Relaxed structures: amorphous Si53Mg47 oxynitride with 53% N

A learned potential made each cell by melting and quenching, and DFT then relaxed it at 0 K.

A cell of the glass, with its volume free (Mg21N28O25Si23), relaxed in r2SCAN+rVV10:
97
Lattice="10.3018 0 0 0 10.3018 0 0 0 10.3018" pbc="T T T"
O 7.926 1.08 0.065
N 7.037 3.956 0.107
N 3.503 4.108 0.064
N 5.762 7.154 0.324
O 0.881 8.02 0.375
Si 4.541 10.132 0.351
Si 0.103 6.51 0.523
N 4.472 1.511 0.72
O 8.568 8.96 0.67
Si 1.452 9.581 0.663
Mg 5.562 5.114 0.83
Mg 6.627 2.144 1.048
O 1.304 5.44 1.111
Mg 0.105 2.198 1.415
N 9.146 6.341 1.622
O 3.385 7.053 1.743
Si 4.879 7.718 1.709
N 5.087 9.423 1.83
Mg 7.978 4.58 1.993
Mg 2.96 1.372 2.195
Mg 3.01 4.448 2.159
O 1.6 10.052 2.279
O 1.79 2.886 2.444
Mg 7.911 9.475 2.565
N 9.072 3.055 2.654
O 6.095 1.509 2.762
N 6.101 4.64 2.906
Si 5.27 0.171 3.218
N 9.506 0.369 3.196
Si 9.535 6.928 3.167
O 5.44 7.185 3.169
O 0.527 8.037 3.195
Mg 2.413 6.989 3.499
Mg 0.455 3.873 3.584
O 8.315 7.834 3.64
Si 0.501 9.683 3.593
O 3.797 0.638 3.76
Si 9.032 1.879 3.83
Si 5.258 5.683 3.945
N 3.541 5.175 4.005
Mg 6.166 2.945 4.091
N 10.139 5.718 4.205
N 6.366 9.727 4.227
Mg 6.702 7.85 4.61
O 7.703 1.752 4.785
O 10.065 2.508 5.057
Mg 2.596 1.056 5.241
N 1.002 9.85 5.241
O 2.606 7.731 5.276
O 2.007 3.217 5.446
Si 3.461 4.146 5.429
Si 7.096 0.309 5.469
N 4.745 3.064 5.536
N 5.719 6.363 5.526
Si 9.762 5.912 5.816
O 8.363 9.682 5.934
O 8.202 6.187 6.231
Si 1.469 8.449 6.187
Si 0.584 3.11 6.387
Mg 3.951 6.925 6.351
Mg 9.85 0.397 6.664
N 6.192 0.859 6.708
O 3.271 5.128 6.683
N 0.228 7.249 6.732
O 3.558 1.046 6.836
Si 4.931 1.937 6.814
N 0.062 4.677 6.892
Si 6.677 6.169 6.977
Mg 8.611 8.284 7.322
N 0.546 1.879 7.512
O 2.041 8.874 7.646
N 6.07 4.991 7.952
Si 0.495 5.978 8.031
N 6.902 7.564 8.023
O 7.855 2.819 8.165
O 4.234 7.316 8.324
Mg 3.397 10.149 8.271
Mg 4.051 5.202 8.425
O 8.909 9.914 8.442
Mg 6.966 0.797 8.522
N 5.117 2.581 8.515
Si 6.561 3.627 8.746
N 1.945 5.776 8.871
Si 5.598 7.988 9.036
Si 1.002 1.861 9.117
O 2.631 1.738 9.169
N 5.401 9.688 9.249
Mg 9.027 3.981 9.263
N 9.639 6.13 9.319
Mg 2.552 7.705 9.323
Si 3.964 2.513 9.78
N 0.621 3.314 9.939
Si 9.006 10.222 10.046
Si 1.823 4.558 10.059
Mg 7.878 7.149 10.242
N 0.383 0.527 10.255
N 2.959 9.529 10.271

A cell of the glass, with its volume free (Mg21N30O26Si25), relaxed in r2SCAN+rVV10:
102
Lattice="10.5104 0 0 0 10.5104 0 0 0 10.5104" pbc="T T T"
Si 7.241 8.44 0.132
N 1.365 6.977 0.323
Mg 6.926 3.302 0.452
N 3.749 1.089 0.553
O 8.754 8.079 0.617
Mg 0.095 8.536 0.613
Si 1.245 5.387 0.865
Mg 1.92 0.274 0.997
O 4.993 3.564 1.016
Si 3.999 4.962 1.005
Si 9.57 0.805 1.419
Si 9.287 3.876 1.428
Si 6.025 6.899 1.544
Si 4.554 2.097 1.635
O 10.133 2.401 1.559
N 2.506 4.52 1.581
N 6.341 8.594 1.601
O 0.254 10.231 1.672
N 10.427 5.032 2.033
O 5.946 1.431 2.063
N 4.7 6.083 2.067
N 7.897 3.707 2.413
N 8.369 0.368 2.487
Mg 8.217 8.137 2.492
O 7.253 6.345 2.599
Mg 5.584 10.099 2.668
O 3.843 2.369 3.123
Mg 7.406 1.991 3.273
Mg 2.07 3.607 3.334
O 3.641 10.276 3.391
Si 7.573 4.931 3.514
O 0.447 7.108 3.485
Si 10.438 5.547 3.708
O 1.54 1.65 3.787
Si 3.072 1.17 4.064
Si 8.264 10.281 4.075
Mg 4.766 5.877 4.215
N 8.962 8.733 4.209
O 6.634 10.069 4.265
O 6.321 4.344 4.463
N 8.88 5.461 4.496
Si 0.045 8.305 4.517
Mg 2.939 8.745 4.484
O 1.138 9.45 4.479
O 3.545 4.394 4.829
N 0.965 4.75 4.864
Mg 0.401 0.651 5.15
N 8.849 1.003 5.118
Mg 4.86 2.944 5.245
O 6.115 6.845 5.311
N 3.01 6.901 5.462
Mg 8.236 7.277 5.458
Si 2.421 5.316 5.625
N 3.461 1.501 5.677
O 10.421 7.595 5.993
Mg 5.72 10.13 5.97
N 6.252 1.661 6.21
Mg 9.794 4.475 6.238
N 3.752 9.323 6.313
Si 7.915 1.682 6.356
Mg 6.814 4.402 6.478
O 8.358 3.222 6.702
Mg 1.831 2.582 6.823
N 7.116 8.656 6.842
Si 3 0.264 6.879
Si 6.241 7.185 6.903
Si 3.322 7.774 6.941
N 1.33 0.597 6.997
O 5.086 4.023 7.38
N 2.427 4.803 7.372
O 7.342 6.04 7.427
Si 0.209 7.555 7.633
N 4.767 7.066 7.741
O 8.234 0.585 7.785
O 0.305 3.374 7.778
N 10.229 5.937 7.948
Mg 5.325 2.066 7.976
N 1.934 7.742 8.037
Si 8.148 9.299 7.974
Si 0.901 4.81 8.332
N 9.701 8.766 8.307
N 3.834 0.628 8.383
Si 3.853 4.512 8.362
Mg 0.465 10.481 8.736
O 3.469 3.066 9.039
Mg 8.439 5.687 9.147
Si 7.788 0.785 9.469
O 6.595 1.877 9.549
Si 4.86 6.953 9.48
N 7.106 9.665 9.457
Si 3.049 1.589 9.561
Mg 10.313 2.722 9.749
O 1.451 1.521 9.829
N 4.16 5.412 9.796
Si 2.278 7.982 9.792
Mg 4.768 10.014 9.812
O 1.032 4.483 9.934
N 3.937 8.215 10.074
O 1.553 9.438 10.075
N 9.252 0.88 10.214
N 6.478 6.883 10.236
N 8.735 4.062 10.346

A cell of the glass, with its volume free (Mg21N28O25Si23), relaxed in r2SCAN+rVV10:
97
Lattice="10.3674 0 0 0 10.3674 0 0 0 10.3674" pbc="T T T"
Mg 8.168 9.655 0.069
O 10.317 5.372 0.167
Si 9.031 6.361 0.333
O 0.889 2.488 0.357
N 4.673 0.88 0.496
Mg 1.754 4.717 0.462
O 3.21 6.064 0.627
Mg 3.16 7.97 0.633
Si 0.51 8.638 0.85
O 10.36 10.314 0.762
N 9.294 7.967 0.853
Si 5.492 9.871 1.069
Si 0.452 1.388 1.508
Mg 7.641 1.823 1.524
N 8.221 5.633 1.641
N 5.603 5.869 1.673
N 3.25 3.803 1.826
Si 4.055 5.353 1.825
Mg 4.536 2.285 1.912
O 4.357 8.996 1.893
O 6.834 10.337 1.929
Mg 9.754 4.388 2.226
N 1.439 8.189 2.208
O 1.753 0.99 2.381
N 9.57 2.187 2.353
N 6.5 3.325 2.431
Si 6.843 4.995 2.371
Mg 8.284 7.543 2.732
N 1.092 5.363 2.752
Mg 2.763 9.687 2.76
Si 2.377 4.381 3.203
Si 0.935 6.969 3.329
O 3.586 5.595 3.459
O 5.064 1.465 3.634
Mg 6.508 10.337 3.927
Si 9.152 2.226 4.028
Si 6.234 2.583 3.984
O 7.172 5.464 4.018
N 9.78 7.067 4.077
Mg 1.791 1.392 4.276
O 9.512 3.937 4.319
N 7.624 1.681 4.403
N 7.748 8.806 4.409
N 2.095 3.401 4.543
N 2.536 9.988 4.713
O 1.872 7.375 4.783
Si 9.143 8.248 5.1
N 0.015 1.822 5.169
Mg 3.462 6.274 5.231
Si 0.531 3.473 5.308
N 5.661 3.559 5.278
Si 6.329 5.081 5.377
Mg 9.242 5.586 5.507
O 5.407 6.443 5.609
Si 1.633 8.852 5.573
O 5.134 9.671 5.563
Mg 6.337 8.199 5.689
O 0.002 9.257 5.681
Mg 3.741 3.25 5.806
Si 3.651 10.186 6.012
O 3.816 1.394 6.361
Mg 9.391 0.764 6.527
N 0.459 4.602 6.541
O 8.82 7.386 6.531
O 7.426 5.143 6.658
N 3.491 5.026 6.874
N 2.534 9.045 7.024
Mg 5.845 1.556 7.067
Si 1.892 5.115 7.444
O 7.77 1.377 7.464
Mg 4.928 6.489 7.562
N 6.503 8.073 7.693
N 1.437 6.608 8.034
Si 8.169 7.843 8.017
O 4.909 10.362 8.306
N 10.298 1.586 8.362
Si 7.43 4.958 8.372
Si 2.359 7.944 8.455
O 4.881 2.485 8.62
Mg 10.124 4.949 8.62
O 8.996 9.134 8.557
Si 8.598 2.04 8.741
Mg 4.051 4.173 8.724
N 8.409 3.72 8.817
N 1.864 3.937 8.819
O 5.849 5.229 8.824
Si 5.416 8.843 8.762
N 4.062 7.776 8.931
Mg 0.411 10.044 8.934
N 8.277 6.399 9.049
O 2.547 1.236 9.074
Si 1.301 2.344 9.098
Si 4.199 1.171 9.3
N 1.572 8.67 9.85
O 8.117 1.273 10.102
Mg 5.939 6.728 10.288
N 6.218 8.841 10.263

A cell of the glass, with its volume free (Mg21N28O25Si23), relaxed in r2SCAN+rVV10:
97
Lattice="10.3529 0 0 0 10.3529 0 0 0 10.3529" pbc="T T T"
Si 4.418 6.174 0.026
Si 1.521 4.91 0.093
N 10.286 8.057 0.101
N 3.317 4.675 0.343
Si 9.287 3.522 0.363
Si 8.539 8.131 0.502
N 8.117 9.749 0.605
O 8.855 1.924 0.704
N 0.62 3.535 0.66
O 5.885 5.699 0.673
N 8.104 4.525 1.029
O 1.764 9.795 1.048
O 4.856 2.673 1.097
N 5.011 10.169 1.123
O 3.909 7.232 1.19
O 1.19 5.966 1.44
Si 0.179 7.211 1.566
Si 5.236 1.244 1.95
N 8.809 7.22 2.041
Mg 2.947 5.942 2.247
Mg 8.533 0.543 2.483
Mg 7.126 6.002 2.563
Mg 4.72 8.73 2.574
N 6.779 1.536 2.701
Si 1.452 9.651 2.688
Mg 4.153 3.412 2.881
N 0.608 8.17 2.892
Mg 0.629 2.674 3.128
Mg 7.471 3.476 3.135
N 0.379 0.532 3.183
O 2.292 3.941 3.226
O 5.54 4.689 3.415
O 2.902 9.313 3.41
N 4.363 1.561 3.491
Si 9.316 8.109 3.494
O 5.83 7.202 3.716
O 8.264 9.299 3.655
O 8.955 2.609 4.108
O 8.188 5.183 4.128
Si 5.928 1.106 4.156
N 3.294 6.132 4.254
O 5.548 9.838 4.271
Si 5.052 5.909 4.463
Si 2.147 4.891 4.552
O 0.521 5.111 4.657
Mg 3.636 0.176 4.865
Mg 6.836 8.56 4.924
Si 0.243 0.488 4.953
N 9.411 7.372 5.034
Mg 2.62 7.946 5.027
O 1.18 1.942 5.073
Si 9.325 5.647 5.181
Si 8.279 1.991 5.498
N 6.591 1.692 5.563
N 1.037 9.444 5.569
N 9.217 0.658 5.882
O 2.537 4.074 5.936
O 5.475 5.713 5.993
Si 0.18 8.09 6.178
Si 1.965 2.541 6.376
N 3.762 8.887 6.386
O 1.433 7.031 6.509
N 3.094 1.373 6.753
O 8.167 2.983 6.854
N 9.338 5.379 6.881
N 6.678 8.752 7
Si 5.122 9.318 7.193
Mg 2.193 9.895 7.215
Mg 0.976 4.96 7.263
Mg 8.428 9.851 7.342
O 1.019 2.991 7.576
O 9.744 8.389 7.559
Mg 6.524 2.013 7.663
Mg 5.08 4.835 7.677
Si 8.441 4.274 7.789
Mg 6.562 6.979 7.992
Si 3.909 1.57 8.239
Mg 2.661 7.186 8.229
N 4.929 0.171 8.403
N 4.827 3.015 8.549
N 7.044 4.897 8.526
Mg 9.797 6.808 8.711
O 7.706 0.825 8.806
N 4.542 6.571 8.764
O 2.142 9.059 9.024
O 9.266 3.597 9.061
N 1.246 5.784 9.057
N 0.013 0.367 9.401
Mg 0.962 2.199 9.359
N 2.94 1.768 9.684
N 7.859 7.046 9.755
Mg 6.298 10.107 9.936
Si 8.826 0.635 10.007
Si 0.865 9.422 10.01
Si 3.974 3.103 10.106
Si 7.287 5.434 10.151
Mg 3.435 10.164 10.292

A cell of the glass, with its volume free (Mg22N30O27Si25), relaxed in r2SCAN+rVV10:
104
Lattice="10.5703 0 0 0 10.5703 0 0 0 10.5703" pbc="T T T"
O 6.651 0.944 0.079
Si 6.18 2.537 0.177
O 3.737 4.421 0.248
Si 8.74 6.281 0.218
N 1.683 6.984 0.238
O 7.177 9.117 0.299
O 4.857 8.34 0.371
O 2.887 1.708 0.529
Mg 3.677 10.473 0.6
Si 7.825 0 0.697
Si 8.889 3.446 0.719
N 7.117 6.521 0.88
Mg 1.013 2.227 0.957
N 9.522 5.025 0.959
Mg 10.135 9.476 1.004
Si 6.285 8.038 1.081
Mg 0.757 5.413 1.606
O 5.463 2.739 1.696
Si 2.044 7.915 1.661
N 0.41 0.625 2.023
O 1.776 3.774 2.034
N 2.768 9.411 1.992
O 4.931 0.229 2.098
N 8.787 2.475 2.123
Mg 4.124 5.035 2.082
N 8.47 10.237 2.19
O 2.889 6.672 2.429
O 0.633 8.516 2.462
Si 9.426 1.016 2.734
Si 6.898 6.432 2.677
N 6.128 8.009 2.741
Si 4.992 1.641 2.842
Si 1.439 10.148 2.887
O 5.818 5.294 3.013
Mg 4.481 9.19 3.171
O 3.472 2.213 3.381
O 0.728 6.036 3.446
Si 2.365 3.462 3.512
O 8.227 6.663 3.566
Mg 7.964 8.741 3.574
Mg 7.645 2.597 3.891
Si 2.241 6.295 4.04
N 5.888 1.53 4.246
N 3.223 4.845 4.212
N 1.585 0.016 4.509
N 9.183 1.095 4.468
O 1.248 3.148 4.603
O 2.885 7.801 4.57
Mg 9.747 6.122 4.683
Mg 5.351 5.014 4.883
O 7.144 4.087 5.032
Mg 3.242 1.017 5.115
O 9.706 8.914 5.074
Mg 1.052 8.836 5.284
N 7.258 9.706 5.272
N 4.476 9.898 5.312
Si 5.971 0.259 5.388
Mg 0.345 1.643 5.351
Si 8.869 10.275 5.496
O 1.227 6.341 5.7
Si 3.825 8.417 5.85
Mg 2.239 4.189 6.073
N 5.016 7.238 6.186
N 8.919 5.486 6.502
N 3.306 2.437 6.605
Si 7.557 4.425 6.568
Mg 6.776 8.302 6.676
N 6.238 1.107 6.942
N 2.39 8.462 7.029
N 9.092 0.375 7.111
Si 7.855 1.52 7.178
O 0.65 2.776 7.201
N 5.893 4.816 7.222
Si 1.762 6.762 7.205
Mg 5.12 2.862 7.402
Si 4.709 6.092 7.424
N 8.138 3.093 7.484
N 2.998 5.636 7.542
O 8.486 7.927 7.581
Si 2.11 2.205 7.718
Si 9.224 6.51 7.782
O 1.738 0.597 7.993
N 0.366 6.684 8.247
Mg 9.856 3.589 8.422
Si 2.266 9.61 8.418
O 6.23 9.084 8.521
Mg 5.474 0.43 8.736
Mg 10.353 0.36 8.755
N 4.926 6.72 9.007
O 2.3 3.081 9.102
O 8.443 5.809 9.127
N 3.808 9.727 9.107
Mg 8.219 8.912 9.189
Si 4.912 8.394 9.27
N 0.907 9.26 9.362
N 4.988 2.432 9.488
Mg 6.496 5.203 9.487
Mg 3.101 5.873 9.697
Si 0.495 7.654 9.737
O 9.002 10.555 10.112
O 10.081 2.756 10.226
Si 3.52 2.899 10.198
N 7.375 3.629 10.491
N 9.542 7.748 10.49

A cell of the glass, with its volume free (Mg21N30O26Si25), relaxed in r2SCAN+rVV10:
102
Lattice="10.5574 0 0 0 10.5574 0 0 0 10.5574" pbc="T T T"
Si 4.226 1.42 0.091
N 9.059 0.881 0.423
N 5.114 2.787 0.48
Mg 0.147 2.768 0.624
Mg 1.856 8.314 0.638
Si 2.534 5.337 0.679
O 5.651 8.14 0.738
O 3.137 0.673 1.035
O 4.166 5.441 0.955
N 0.205 9.295 1.081
O 1.862 4.011 1.394
O 6.864 10.122 1.434
O 9.156 5.044 1.532
O 2.098 6.637 1.674
Si 8.216 0.399 1.758
N 8.738 7.683 2.096
Mg 4.608 3.626 2.166
Si 2.343 1.057 2.45
N 0.82 1.958 2.48
Mg 6.636 7.997 2.517
Mg 4.12 6.607 2.6
Si 9.995 8.778 2.563
Si 8.549 6.07 2.72
O 7.904 1.658 2.792
N 6.874 5.853 2.802
Si 1.839 3.319 2.911
O 9.129 10.196 2.903
N 3.256 2.362 3.097
O 2.325 10.214 3.223
O 6.104 3.153 3.46
Mg 0.863 6.3 3.503
Mg 9.824 1.53 3.64
N 4.985 8.033 3.694
N 4.513 4.984 3.771
Mg 4.107 9.782 3.841
Si 6.183 4.815 3.896
N 0.32 8.279 3.908
Si 6.732 1.754 3.958
N 1.663 4.476 4.097
N 5.523 0.598 4.318
N 9.36 5.818 4.284
Si 3.213 4.83 4.848
Mg 1.092 9.937 4.897
Mg 4.017 2.088 4.995
O 2.971 6.541 4.954
O 7.142 4.496 5.226
Si 4.443 7.574 5.215
O 9.998 0.517 5.358
N 9.742 3.086 5.403
Si 8.866 4.617 5.425
Mg 9.632 7.718 5.416
O 2.488 0.896 5.617
N 7.399 1.618 5.555
Mg 1.448 2.862 5.809
N 3.488 8.941 5.838
Si 6.238 0.345 5.899
Si 9.053 1.654 6.074
N 3.38 3.723 6.097
N 5.38 6.713 6.341
Mg 2.036 7.508 6.296
O 7.071 9.678 6.557
Si 3.279 10.404 6.648
O 0.623 8.738 6.677
N 4.856 0.635 6.942
N 8.72 4.889 7.137
Mg 6.626 4.131 7.155
O 8.683 7.635 7.197
Mg 6.651 7.974 7.49
O 0.425 6.16 7.644
O 2.995 6.303 7.598
O 9.033 1.447 7.687
O 1.292 2.616 7.836
Si 4.673 6.265 7.824
Mg 8.613 9.822 7.859
Mg 10.042 3.461 8.002
Si 9.27 6.267 7.968
N 2.186 10.425 8.002
Mg 3.143 3.894 8.154
Si 0.998 9.172 8.253
Si 5.145 1.269 8.487
N 6.385 2.47 8.587
N 5.056 4.767 8.588
Si 1.951 1.384 8.719
Si 1.713 6.396 8.719
O 5.284 7.391 8.825
N 10.168 9.681 9.047
N 3.55 1.94 9.08
N 1.728 7.972 9.222
Mg 8.223 1.965 9.449
O 7.422 9.144 9.478
N 8.946 6.344 9.612
Si 5.798 3.666 9.736
N 2.04 5.107 9.681
N 5.218 0.177 9.882
N 9.411 3.528 9.872
O 0.987 1.202 10.078
O 6.958 4.699 10.425
Mg 5.656 6.352 10.446
Si 8.691 4.891 10.476
Mg 9.101 8.136 10.463
Si 6.214 9.489 10.533
Si 10.399 10.518 10.491
